Relaxed point defects in Hf3ZrC2 (R-3m)

Each is one defect in a periodic cell, named by the atoms that it adds and removes. Nearby atoms may have rearranged, and its site needn't be the most stable one. Unless it was free, the lattice is the bulk crystal's, which may come from another functional.

Br in place of one C atom (BrC15Hf24Zr8), relaxed in r2SCAN:
48
Lattice="0 7.6133 5.2797 6.5933 -3.8066 5.2797 6.5933 3.8066 -5.2797" pbc="T T T"
Hf 1.878 1.084 -1.361
Hf 11.308 1.084 -1.361
Hf 6.593 9.251 -1.361
Zr 6.593 3.807 -1.3
Hf 4.946 0.961 -1.217
Hf 8.24 0.961 -1.217
Hf 3.306 3.803 -1.217
Hf 9.881 3.803 -1.217
Hf 4.953 6.656 -1.217
Hf 8.234 6.656 -1.217
Br 0 0 0
C 3.319 0 0
C 6.593 0 0
C 9.867 0 0
C 1.66 2.875 0
C 4.961 2.864 0.026
C 8.226 2.864 0.026
C 3.297 5.71 0
C 6.593 5.691 0.026
C 4.934 8.545 0
Hf 6.593 1.925 1.243
Hf 4.964 4.747 1.243
Hf 8.223 4.747 1.243
Zr 3.308 1.91 1.317
Zr 9.878 1.91 1.317
Zr 6.593 7.6 1.317
Zr 6.593 0.014 3.963
Hf 4.964 2.866 4.037
Hf 8.223 2.866 4.037
Zr 3.308 5.703 3.963
Hf 6.593 5.688 4.037
Zr 9.878 5.703 3.963
C 4.934 -0.932 5.28
C 3.297 1.903 5.28
C 6.593 1.922 5.254
C 1.66 4.739 5.28
C 4.961 4.749 5.254
C 8.226 4.749 5.254
Hf 4.953 0.957 6.496
Hf 8.234 0.957 6.496
Hf 3.306 3.81 6.496
Hf 9.881 3.81 6.496
Hf 4.946 6.652 6.496
Hf 8.24 6.652 6.496
Hf 6.593 -1.638 6.641
Zr 6.593 3.807 6.58
Hf 1.878 6.529 6.641
Hf 11.308 6.529 6.641
